Relaxed structures from a DFT study of these cases:
- tetraisopropoxohafnium adsorbed on amorphous Al2O3 with 7.2 OH per nm²
- the reaction O-H* + Hf(OiPr)4 → O-Hf(OiPr)3* + iPrOH (Hf(OiPr)4 = tetraisopropoxohafnium) on amorphous Al2O3 with 7.2 OH per nm²
- the reaction Hf(OiPr)4 → Hf(OiPr)3* + OiPr* (Hf(OiPr)4 = tetraisopropoxohafnium) on amorphous Al2O3 with 7.2 OH per nm²

They can include metastable forms and reference structures, such as a clean host or a free molecule. Learned potentials proposed many of the starting structures, and made any amorphous part.

A slab (Al72C12H56HfO126), relaxed in r2SCAN+rVV10 with the first 104 atoms held:
267
Lattice="14.9465 0 0 -0.4733 14.8365 0 0 0 35" pbc="T T F"
H 10.179 3.767 6
H 2.469 11.185 6
H 1.038 0.044 6.198
H 8.275 7.462 6.198
H 3.041 3.541 6.731
H 10.277 10.959 6.731
O 0.355 0.411 6.761
O 10.582 3.503 6.828
O 7.592 7.829 6.761
O 2.872 10.921 6.828
H 12.92 3.476 7.071
H 5.21 10.894 7.071
O 3.419 3.941 7.52
O 10.655 11.36 7.52
H 5.532 0.909 7.611
H 12.769 8.327 7.611
O 12.959 4.206 7.703
H 6.51 6.627 7.696
O 5.249 11.624 7.703
H 13.746 14.045 7.696
O 0.908 3.279 7.923
O 9.609 5.759 7.856
O 8.144 10.697 7.923
O 1.899 13.177 7.856
O 2.869 1.349 8.008
O 5.553 1.782 8.013
O 10.106 8.767 8.008
O 12.79 9.2 8.013
O 9.796 0.95 8.106
Al 0.861 1.464 8.097
Al 9.611 2.621 8.104
O 7.967 3.343 8.13
Al 11.228 4.802 8.081
O 2.086 8.368 8.106
Al 8.097 8.882 8.097
Al 1.901 10.039 8.104
O 0.257 10.761 8.13
Al 3.518 12.22 8.081
O 6.422 5.827 8.281
O 13.659 13.245 8.281
Al 8.092 5.105 8.485
Al 0.382 12.523 8.485
Al 4.02 2.601 8.626
O 11.853 6.381 8.639
Al 11.257 10.019 8.626
O 4.143 13.8 8.639
O 14.058 1.818 8.656
O 6.348 9.236 8.656
Al 2.06 4.405 8.78
Al 10.14 7.227 8.85
Al 9.296 11.824 8.78
Al 2.43 14.646 8.85
Al 14.329 3.702 8.858
Al 6.62 11.12 8.858
O 3.364 5.818 9.201
O 10.6 13.236 9.201
Al 6.812 2.434 9.336
O 10.482 3.667 9.326
Al 14.048 9.853 9.336
O 2.772 11.086 9.326
Al 10.332 0.011 9.432
O 1.192 0.202 9.424
Al 2.622 7.429 9.432
O 8.428 7.62 9.424
O 5.396 3.583 9.509
O 0.506 5.039 9.528
Al 5.085 5.312 9.5
O 12.633 11.001 9.509
O 7.743 12.458 9.528
Al 12.322 12.73 9.5
O 2.82 3.28 9.972
O 10.057 10.698 9.972
Al 12.64 7.015 10.114
Al 4.93 14.433 10.114
O 6.635 0.832 10.174
Al 13.199 1.684 10.16
O 8.344 5.219 10.245
O 13.872 8.251 10.174
Al 5.489 9.102 10.16
O 0.634 12.638 10.245
O 11.574 0.961 10.329
O 3.864 8.38 10.329
O 13.266 3.426 10.36
O 5.556 10.844 10.36
O 3.74 0.205 10.503
O 10.977 7.623 10.503
O 8.234 2.634 10.619
O 0.524 10.052 10.619
Al 7.493 6.852 10.739
O 1.411 7.275 10.674
Al -0.216 14.27 10.739
O 8.648 14.694 10.674
Al 9.451 3.925 10.782
Al 1.741 11.344 10.782
O 5.783 6.028 10.955
O 13.02 13.446 10.955
O 13.334 5.786 11.122
O 5.624 13.205 11.122
Al 0.322 5.853 11.183
Al 7.559 13.271 11.183
O 14.385 0.993 11.252
O 6.675 8.411 11.252
Al 7.978 1.094 11.604
Al 0.268 8.512 11.604
Al 2.663 3.541 11.644
Al 9.894 10.981 11.645
Al 12.509 4.33 11.702
Al 4.807 11.751 11.707
O 2.999 11.901 11.928
O 10.703 4.461 11.957
Al 2.937 0.395 12.092
Al 11.047 0.918 12.083
Al 10.176 7.836 12.089
Al 3.335 8.32 12.074
O 1.125 4.37 12.19
O 8.62 6.936 12.215
O 8.362 11.804 12.212
O 0.892 14.381 12.222
O 4.002 4.332 12.501
O 11.252 11.753 12.505
O 9.549 1.699 12.572
O 2.837 2.085 12.575
O 0.135 6.918 12.616
O 1.836 9.11 12.566
O 4.649 9.429 12.643
O 10.07 9.526 12.579
O 7.384 14.339 12.617
O 6.611 1.694 12.746
O 12.363 2.035 12.673
Al 5.183 5.745 12.688
Al 12.423 13.179 12.686
O 13.909 9.112 12.808
Al 13.962 1.234 12.899
Al 6.247 8.65 12.896
O 3.707 6.902 13.06
O 10.956 14.334 13.06
O 11.389 7.208 13.173
O 6.641 4.761 13.319
O 13.901 12.199 13.324
O 3.616 14.573 13.25
O 12.691 4.531 13.515
O 6.223 7.061 13.534
O 5.013 11.93 13.493
O 13.465 14.48 13.529
Al 7.814 6.288 13.714
Al 0.13 13.719 13.741
Al 5.415 0.771 13.77
Al 6.64 3.099 13.822
Al 10.825 4.853 13.817
Al 12.659 8.205 13.799
Al 13.844 10.553 13.795
Al 3.179 12.337 13.797
Al 0.677 3.84 13.868
Al 7.88 11.279 13.896
O 14.48 2.509 13.967
Al 3.677 3.437 14.048
O 6.767 9.922 13.956
Al 10.88 10.84 14.045
Al 9.482 2.044 14.318
O 9.099 5.158 14.345
Al 0.331 6.869 14.319
Al 1.833 9.467 14.301
Al 7.555 14.289 14.318
Al 4.832 10.241 14.377
O 1.496 12.734 14.367
O 5.056 2.442 14.5
Al 12.554 2.783 14.463
O 10.793 3.171 14.545
O 12.301 9.883 14.497
O 3.08 10.628 14.474
H 8.675 4.244 14.653
O 8.072 2.921 14.788
O 2.056 3.133 14.774
O 0.095 5.199 14.8
O 0.392 10.418 14.782
O 9.27 10.536 14.784
H 0.805 11.346 14.838
O 9.488 0.318 14.878
O 3.981 5.081 14.914
Al 3.5 6.979 14.93
O 13.625 7.221 14.93
O 8.558 7.466 14.925
O 1.758 7.765 14.869
O 11.179 12.495 14.91
O 7.343 12.63 14.876
Al 10.729 14.394 14.926
O 5.926 14.688 14.908
O 1.176 0.065 15.066
Al 13.151 5.436 15.094
O 4.533 8.533 15.148
O 12.291 1.09 15.186
O 11.377 5.766 15.335
O 3.727 13.063 15.436
Al 5.538 12.952 15.466
Al 1.544 1.672 15.679
Al 8.721 9.064 15.667
Al 2.158 13.924 15.713
O 13.109 3.792 15.947
H 4.01 5.03 15.886
Al 9.852 6.528 15.874
O 5.314 11.089 15.949
H 11.217 12.464 15.885
H 12.426 1.028 16.142
H 4.662 8.57 16.106
O 3.093 0.864 16.223
H 13.932 3.436 16.341
O 10.23 8.313 16.396
H 6.11 10.672 16.376
H 3.906 1.178 16.62
O 3.503 6.668 16.682
O 7.531 9.696 16.744
O 10.837 14.137 16.706
O 0.449 2.319 16.861
H 1.106 8.915 17.1
H 2.94 7.201 17.244
H 10.706 8.565 17.188
H 10.055 14.293 17.235
O 9.191 5.859 17.306
H 0.053 11.165 17.302
H 8.149 12.7 17.314
O 2.003 13.115 17.27
O 5.496 13.247 17.276
O 2.574 10.286 17.44
H 6.819 14.799 17.395
H 9.306 4.935 17.519
H 7.189 9.3 17.547
H 0.142 1.771 17.585
Hf 3.861 11.748 17.739
C 1.432 9.605 17.895
H 1.492 13.376 18.035
C 6.508 13.941 18.01
C 0.284 10.565 18.181
C 7.703 13.031 18.254
H 14.335 10.012 18.476
O 5.219 10.523 18.542
H 5.101 7.91 18.665
H 7.379 12.143 18.798
H 8.463 13.548 18.847
H 2.629 8.146 18.979
H 0.56 11.236 18.998
H 5.5 0.211 19.128
C 1.751 8.777 19.135
H 6.728 8.336 19.239
C 5.932 14.464 19.31
H 0.906 8.138 19.404
C 5.66 8.362 19.487
O 3.385 12.387 19.497
C 5.196 9.79 19.745
H 2.356 14.797 19.734
H 7.132 0.262 19.822
H 1.967 9.437 19.977
H 5.676 13.63 19.964
H 4.166 9.747 20.125
H 1.049 13.643 20.111
H 5.527 7.738 20.374
H 7.097 10.512 20.468
C 1.988 14.078 20.47
C 3.019 12.98 20.707
C 6.056 10.474 20.798
H 5.709 11.495 20.965
H 3.913 13.445 21.151
H 1.592 11.467 21.28
H 1.769 14.616 21.394
H 6.017 9.934 21.748
C 2.499 11.93 21.677
H 3.245 11.15 21.833
H 2.26 12.38 22.643

A slab (Al72C12H56HfO126), relaxed in r2SCAN+rVV10 with the first 104 atoms held:
267
Lattice="14.9465 0 0 -0.4733 14.8365 0 0 0 35" pbc="T T F"
H 10.179 3.767 6
H 2.469 11.185 6
H 1.038 0.044 6.198
H 8.275 7.462 6.198
H 3.041 3.541 6.731
H 10.277 10.959 6.731
O 0.355 0.411 6.761
O 10.582 3.503 6.828
O 7.592 7.829 6.761
O 2.872 10.921 6.828
H 12.92 3.476 7.071
H 5.21 10.894 7.071
O 3.419 3.941 7.52
O 10.655 11.36 7.52
H 5.532 0.909 7.611
H 12.769 8.327 7.611
O 12.959 4.206 7.703
H 6.51 6.627 7.696
O 5.249 11.624 7.703
H 13.746 14.045 7.696
O 0.908 3.279 7.923
O 9.609 5.759 7.856
O 8.144 10.697 7.923
O 1.899 13.177 7.856
O 2.869 1.349 8.008
O 5.553 1.782 8.013
O 10.106 8.767 8.008
O 12.79 9.2 8.013
O 9.796 0.95 8.106
Al 0.861 1.464 8.097
Al 9.611 2.621 8.104
O 7.967 3.343 8.13
Al 11.228 4.802 8.081
O 2.086 8.368 8.106
Al 8.097 8.882 8.097
Al 1.901 10.039 8.104
O 0.257 10.761 8.13
Al 3.518 12.22 8.081
O 6.422 5.827 8.281
O 13.659 13.245 8.281
Al 8.092 5.105 8.485
Al 0.382 12.523 8.485
Al 4.02 2.601 8.626
O 11.853 6.381 8.639
Al 11.257 10.019 8.626
O 4.143 13.8 8.639
O 14.058 1.818 8.656
O 6.348 9.236 8.656
Al 2.06 4.405 8.78
Al 10.14 7.227 8.85
Al 9.296 11.824 8.78
Al 2.43 14.646 8.85
Al 14.329 3.702 8.858
Al 6.62 11.12 8.858
O 3.364 5.818 9.201
O 10.6 13.236 9.201
Al 6.812 2.434 9.336
O 10.482 3.667 9.326
Al 14.048 9.853 9.336
O 2.772 11.086 9.326
Al 10.332 0.011 9.432
O 1.192 0.202 9.424
Al 2.622 7.429 9.432
O 8.428 7.62 9.424
O 5.396 3.583 9.509
O 0.506 5.039 9.528
Al 5.085 5.312 9.5
O 12.633 11.001 9.509
O 7.743 12.458 9.528
Al 12.322 12.73 9.5
O 2.82 3.28 9.972
O 10.057 10.698 9.972
Al 12.64 7.015 10.114
Al 4.93 14.433 10.114
O 6.635 0.832 10.174
Al 13.199 1.684 10.16
O 8.344 5.219 10.245
O 13.872 8.251 10.174
Al 5.489 9.102 10.16
O 0.634 12.638 10.245
O 11.574 0.961 10.329
O 3.864 8.38 10.329
O 13.266 3.426 10.36
O 5.556 10.844 10.36
O 3.74 0.205 10.503
O 10.977 7.623 10.503
O 8.234 2.634 10.619
O 0.524 10.052 10.619
Al 7.493 6.852 10.739
O 1.411 7.275 10.674
Al -0.216 14.27 10.739
O 8.648 14.694 10.674
Al 9.451 3.925 10.782
Al 1.741 11.344 10.782
O 5.783 6.028 10.955
O 13.02 13.446 10.955
O 13.334 5.786 11.122
O 5.624 13.205 11.122
Al 0.322 5.853 11.183
Al 7.559 13.271 11.183
O 14.385 0.993 11.252
O 6.675 8.411 11.252
Al 7.978 1.094 11.604
Al 0.268 8.512 11.604
Al 2.66 3.534 11.647
Al 9.888 10.978 11.645
Al 12.508 4.332 11.701
Al 4.816 11.744 11.703
O 3.006 11.916 11.925
O 10.703 4.464 11.955
Al 2.926 0.388 12.083
Al 11.045 0.923 12.082
Al 10.176 7.834 12.088
Al 3.333 8.329 12.077
O 1.123 4.367 12.19
O 8.619 6.934 12.215
O 8.355 11.806 12.209
O 0.889 14.353 12.235
O 3.996 4.328 12.51
O 11.238 11.762 12.501
O 9.546 1.702 12.573
O 2.816 2.07 12.566
O 0.137 6.918 12.617
O 1.839 9.119 12.563
O 4.654 9.442 12.637
O 10.065 9.523 12.576
O 7.382 14.341 12.617
O 6.598 1.691 12.742
O 12.359 2.045 12.67
Al 5.18 5.749 12.686
Al 12.414 13.175 12.687
O 13.884 9.122 12.778
Al 13.954 1.247 12.895
Al 6.248 8.655 12.897
O 3.716 6.907 13.056
O 10.955 14.342 13.06
O 11.385 7.202 13.176
O 3.6 14.554 13.243
O 6.63 4.76 13.328
O 13.886 12.205 13.337
O 12.693 4.534 13.514
O 6.225 7.064 13.532
O 5.032 11.936 13.489
O 13.454 14.497 13.537
Al 7.812 6.293 13.716
Al 0.088 13.707 13.733
Al 5.404 0.766 13.761
Al 6.632 3.096 13.823
Al 10.826 4.871 13.813
Al 12.66 8.218 13.783
Al 13.894 10.541 13.834
Al 3.221 12.35 13.77
Al 0.674 3.85 13.869
Al 7.883 11.285 13.895
O 14.488 2.506 13.972
O 6.772 9.926 13.959
Al 10.894 10.844 14.041
Al 3.676 3.456 14.066
Al 9.479 2.05 14.318
O 9.096 5.162 14.34
Al 0.335 6.889 14.321
Al 1.792 9.503 14.308
Al 7.554 14.295 14.319
Al 4.829 10.241 14.378
O 1.453 12.649 14.37
O 5.042 2.434 14.501
Al 12.546 2.795 14.464
O 10.787 3.183 14.541
O 12.302 9.886 14.499
O 3.085 10.646 14.462
H 8.677 4.255 14.651
H 1.053 11.716 14.665
O 8.062 2.913 14.787
O 2.052 3.124 14.774
O 0.1 5.21 14.802
O 0.394 10.402 14.781
O 9.277 10.547 14.777
O 9.486 0.322 14.879
O 3.962 5.089 14.926
Al 3.496 7 14.927
O 13.621 7.227 14.92
O 8.555 7.47 14.931
O 1.776 7.77 14.861
O 11.185 12.508 14.906
O 7.342 12.636 14.88
Al 10.729 14.4 14.926
O 5.918 14.69 14.903
O 1.237 0.015 15.047
Al 13.153 5.45 15.089
O 4.551 8.541 15.14
O 12.284 1.103 15.185
O 11.375 5.771 15.338
O 3.719 13.098 15.391
Al 5.536 12.955 15.46
Al 1.529 1.658 15.656
Al 8.72 9.077 15.658
Al 2.201 13.946 15.783
O 13.105 3.802 15.943
H 3.987 5.056 15.9
Al 9.855 6.54 15.88
H 11.241 12.468 15.878
O 5.311 11.096 15.955
H 12.409 1.043 16.142
H 4.718 8.549 16.093
O 3.072 0.88 16.282
H 13.922 3.436 16.34
O 10.221 8.324 16.398
H 6.129 10.679 16.351
H 3.88 1.233 16.658
O 3.538 6.693 16.684
O 7.52 9.72 16.721
O 10.842 14.153 16.707
O 0.408 2.262 16.831
H 10.752 8.605 17.143
H 1.229 8.853 17.116
H 10.058 14.301 17.236
O 9.191 5.857 17.305
H 2.99 7.235 17.251
H 0.148 11.071 17.267
H 8.14 12.738 17.33
O 2.057 13.077 17.296
O 5.486 13.246 17.274
H 6.782 14.824 17.362
H 9.325 4.935 17.513
O 2.667 10.234 17.53
H 0.13 1.72 17.569
H 7.209 9.381 17.562
Hf 3.934 11.699 17.807
C 1.512 9.538 17.93
C 6.485 13.976 17.996
H 1.505 13.266 18.053
C 0.347 10.488 18.165
C 7.693 13.091 18.262
H 14.393 9.929 18.429
O 5.325 10.52 18.596
H 5.189 7.901 18.673
H 7.385 12.215 18.835
H 8.448 13.637 18.836
H 2.675 8.075 19.048
H 0.585 11.166 18.991
H 5.456 0.244 19.088
H 6.82 8.316 19.241
C 1.796 8.71 19.178
C 5.898 14.518 19.284
H 0.942 8.074 19.425
C 5.755 8.339 19.499
O 3.439 12.358 19.549
H 7.085 0.341 19.781
C 5.292 9.76 19.785
H 2.404 14.761 19.794
H 1.991 9.372 20.025
H 5.656 13.695 19.957
H 1.099 13.6 20.147
H 4.258 9.712 20.155
H 5.627 7.7 20.376
H 7.188 10.477 20.526
C 2.032 14.037 20.521
C 3.064 12.941 20.761
C 6.145 10.429 20.852
H 5.795 11.448 21.031
H 3.954 13.407 21.213
H 1.64 11.418 21.313
H 1.799 14.565 21.447
C 2.542 11.882 21.72
H 6.105 9.876 21.794
H 3.292 11.105 21.874
H 2.296 12.324 22.688

A slab (Al72C12H56HfO126), relaxed in r2SCAN+rVV10 with the first 104 atoms held:
267
Lattice="14.9465 0 0 -0.4733 14.8365 0 0 0 35" pbc="T T F"
H 10.179 3.767 6
H 2.469 11.185 6
H 1.038 0.044 6.198
H 8.275 7.462 6.198
H 3.041 3.541 6.731
H 10.277 10.959 6.731
O 0.355 0.411 6.761
O 10.582 3.503 6.828
O 7.592 7.829 6.761
O 2.872 10.921 6.828
H 12.92 3.476 7.071
H 5.21 10.894 7.071
O 3.419 3.941 7.52
O 10.655 11.36 7.52
H 5.532 0.909 7.611
H 12.769 8.327 7.611
O 12.959 4.206 7.703
H 6.51 6.627 7.696
O 5.249 11.624 7.703
H 13.746 14.045 7.696
O 0.908 3.279 7.923
O 9.609 5.759 7.856
O 8.144 10.697 7.923
O 1.899 13.177 7.856
O 2.869 1.349 8.008
O 5.553 1.782 8.013
O 10.106 8.767 8.008
O 12.79 9.2 8.013
O 9.796 0.95 8.106
Al 0.861 1.464 8.097
Al 9.611 2.621 8.104
O 7.967 3.343 8.13
Al 11.228 4.802 8.081
O 2.086 8.368 8.106
Al 8.097 8.882 8.097
Al 1.901 10.039 8.104
O 0.257 10.761 8.13
Al 3.518 12.22 8.081
O 6.422 5.827 8.281
O 13.659 13.245 8.281
Al 8.092 5.105 8.485
Al 0.382 12.523 8.485
Al 4.02 2.601 8.626
O 11.853 6.381 8.639
Al 11.257 10.019 8.626
O 4.143 13.8 8.639
O 14.058 1.818 8.656
O 6.348 9.236 8.656
Al 2.06 4.405 8.78
Al 10.14 7.227 8.85
Al 9.296 11.824 8.78
Al 2.43 14.646 8.85
Al 14.329 3.702 8.858
Al 6.62 11.12 8.858
O 3.364 5.818 9.201
O 10.6 13.236 9.201
Al 6.812 2.434 9.336
O 10.482 3.667 9.326
Al 14.048 9.853 9.336
O 2.772 11.086 9.326
Al 10.332 0.011 9.432
O 1.192 0.202 9.424
Al 2.622 7.429 9.432
O 8.428 7.62 9.424
O 5.396 3.583 9.509
O 0.506 5.039 9.528
Al 5.085 5.312 9.5
O 12.633 11.001 9.509
O 7.743 12.458 9.528
Al 12.322 12.73 9.5
O 2.82 3.28 9.972
O 10.057 10.698 9.972
Al 12.64 7.015 10.114
Al 4.93 14.433 10.114
O 6.635 0.832 10.174
Al 13.199 1.684 10.16
O 8.344 5.219 10.245
O 13.872 8.251 10.174
Al 5.489 9.102 10.16
O 0.634 12.638 10.245
O 11.574 0.961 10.329
O 3.864 8.38 10.329
O 13.266 3.426 10.36
O 5.556 10.844 10.36
O 3.74 0.205 10.503
O 10.977 7.623 10.503
O 8.234 2.634 10.619
O 0.524 10.052 10.619
Al 7.493 6.852 10.739
O 1.411 7.275 10.674
Al -0.216 14.27 10.739
O 8.648 14.694 10.674
Al 9.451 3.925 10.782
Al 1.741 11.344 10.782
O 5.783 6.028 10.955
O 13.02 13.446 10.955
O 13.334 5.786 11.122
O 5.624 13.205 11.122
Al 0.322 5.853 11.183
Al 7.559 13.271 11.183
O 14.385 0.993 11.252
O 6.675 8.411 11.252
Al 7.978 1.094 11.604
Al 0.268 8.512 11.604
Al 2.665 3.559 11.644
Al 12.506 4.33 11.698
Al 9.87 10.918 11.668
Al 4.813 11.746 11.697
O 10.697 4.45 11.971
O 3.008 11.876 11.953
Al 2.947 0.418 12.088
Al 11.037 0.932 12.066
Al 10.107 7.819 12.06
Al 3.368 8.345 12.093
O 1.124 4.372 12.199
O 8.604 6.831 12.206
O 8.369 11.86 12.175
O 0.916 14.366 12.209
O 9.619 9.421 12.432
O 4.003 4.34 12.513
O 9.54 1.712 12.566
O 2.825 2.107 12.59
O 0.145 6.924 12.617
O 1.861 9.123 12.569
O 11.222 11.701 12.559
O 7.365 14.356 12.613
O 12.353 2.048 12.663
Al 5.189 5.757 12.689
O 4.693 9.451 12.689
Al 12.41 13.168 12.723
O 6.627 1.702 12.77
O 13.894 9.129 12.786
Al 13.945 1.245 12.886
Al 6.312 8.668 12.903
O 10.949 14.353 13.029
O 3.727 6.92 13.075
O 11.346 7.33 13.188
O 3.666 14.606 13.188
O 13.933 12.209 13.284
O 6.626 4.766 13.356
O 12.683 4.523 13.51
O 6.239 7.075 13.54
O 5.017 11.943 13.507
O 13.476 14.501 13.542
Al 7.816 6.274 13.719
Al 0.121 13.714 13.698
Al 5.431 0.777 13.786
Al 6.63 3.105 13.846
Al 10.81 4.799 13.829
Al 12.635 8.286 13.807
Al 13.931 10.561 13.809
Al 7.983 11.267 13.826
Al 3.16 12.286 13.803
Al 0.673 3.847 13.878
O 14.47 2.514 13.959
Al 3.654 3.416 14.05
O 6.845 9.929 13.98
Al 9.461 2.044 14.305
Al 0.322 6.901 14.32
Al 1.796 9.483 14.311
Al 11.056 11.178 14.279
O 1.437 12.603 14.334
Al 7.59 14.285 14.305
O 9.093 5.139 14.38
O 5.048 2.439 14.513
Al 12.57 2.786 14.468
O 12.339 9.978 14.511
Al 4.873 10.198 14.464
O 3.114 10.6 14.54
O 10.801 3.123 14.56
H 8.668 4.246 14.709
H 1.021 11.692 14.659
O 8.056 2.897 14.822
O 2.03 3.114 14.808
O 0.091 5.22 14.796
O 0.4 10.379 14.802
O 9.412 10.652 14.755
O 7.377 12.613 14.788
O 1.315 0.029 14.948
O 9.52 0.322 14.86
O 3.919 5.071 14.927
Al 3.495 6.976 14.935
O 13.605 7.244 14.912
O 8.594 7.484 14.896
O 1.777 7.761 14.884
Al 10.799 14.386 14.904
O 5.938 14.628 14.921
O 11.506 12.734 14.963
Al 13.153 5.455 15.066
Al 5.49 12.84 15.085
O 12.365 1.07 15.227
O 4.596 8.51 15.196
O 11.378 5.746 15.304
O 3.718 13.168 15.341
Al 8.86 9.115 15.542
Al 1.508 1.627 15.668
H 13.111 0.859 15.806
Al 9.898 6.578 15.833
Al 2.187 13.937 15.831
O 13.101 3.813 15.938
H 3.931 5.021 15.899
O 5.445 11.198 15.944
H 4.823 8.421 16.13
O 10.38 8.359 16.236
O 3.037 0.887 16.345
H 6.275 10.824 16.31
H 13.893 3.418 16.358
H 12.123 12.694 16.403
O 3.559 6.69 16.706
O 7.734 9.674 16.749
O 0.25 2.099 16.764
H 12.282 10.189 16.828
H 14.182 11.766 16.844
O 10.441 14.255 16.769
H 9.635 14.773 16.877
H 3.681 1.203 16.977
H 10.869 8.633 17.013
H 10.651 2.454 17.203
O 9.244 6.015 17.318
H 2.907 7.117 17.26
O 1.546 13.226 17.262
H 14.818 1.469 17.39
H 7.508 9.057 17.448
O 12.488 12.819 17.351
H 9.08 3.214 17.495
H 1.936 12.405 17.56
H 9.529 5.184 17.693
C 13.466 11.779 17.672
C 12.75 10.448 17.779
H 8.83 0.833 17.895
C 9.908 2.682 17.971
H 13.468 9.659 18.015
C 9.399 1.418 18.646
H 11.999 10.495 18.571
Hf 11.445 14.266 18.632
H 10.387 3.331 18.71
O 13.482 0.595 18.789
H -0.283 13.125 18.842
C 14.185 12.155 18.946
O 10.475 0.642 19.11
H 0.021 11.419 19.138
H 1.115 0.747 19.222
H 14.192 2.437 19.305
H 7.599 2.311 19.444
C 14.083 1.446 19.765
C 8.45 1.722 19.793
H 13.495 12.153 19.792
C 0.513 0.908 20.118
O 11.238 13.026 20.086
H 8.079 0.8 20.24
H 9.907 10.718 20.245
H 8.974 2.293 20.562
H 8.602 12.892 20.62
H -0.052 14.789 20.64
H 12.208 1.953 20.716
H 1.039 1.609 20.769
C 13.191 1.566 20.989
H 11.521 10.543 20.96
C 10.531 10.979 21.104
C 10.624 12.489 21.238
H 13.059 0.583 21.453
C 9.265 13.13 21.457
H 9.359 14.214 21.518
H 13.638 2.233 21.729
H 10.088 10.538 21.998
H 11.271 12.728 22.095
H 8.809 12.76 22.377
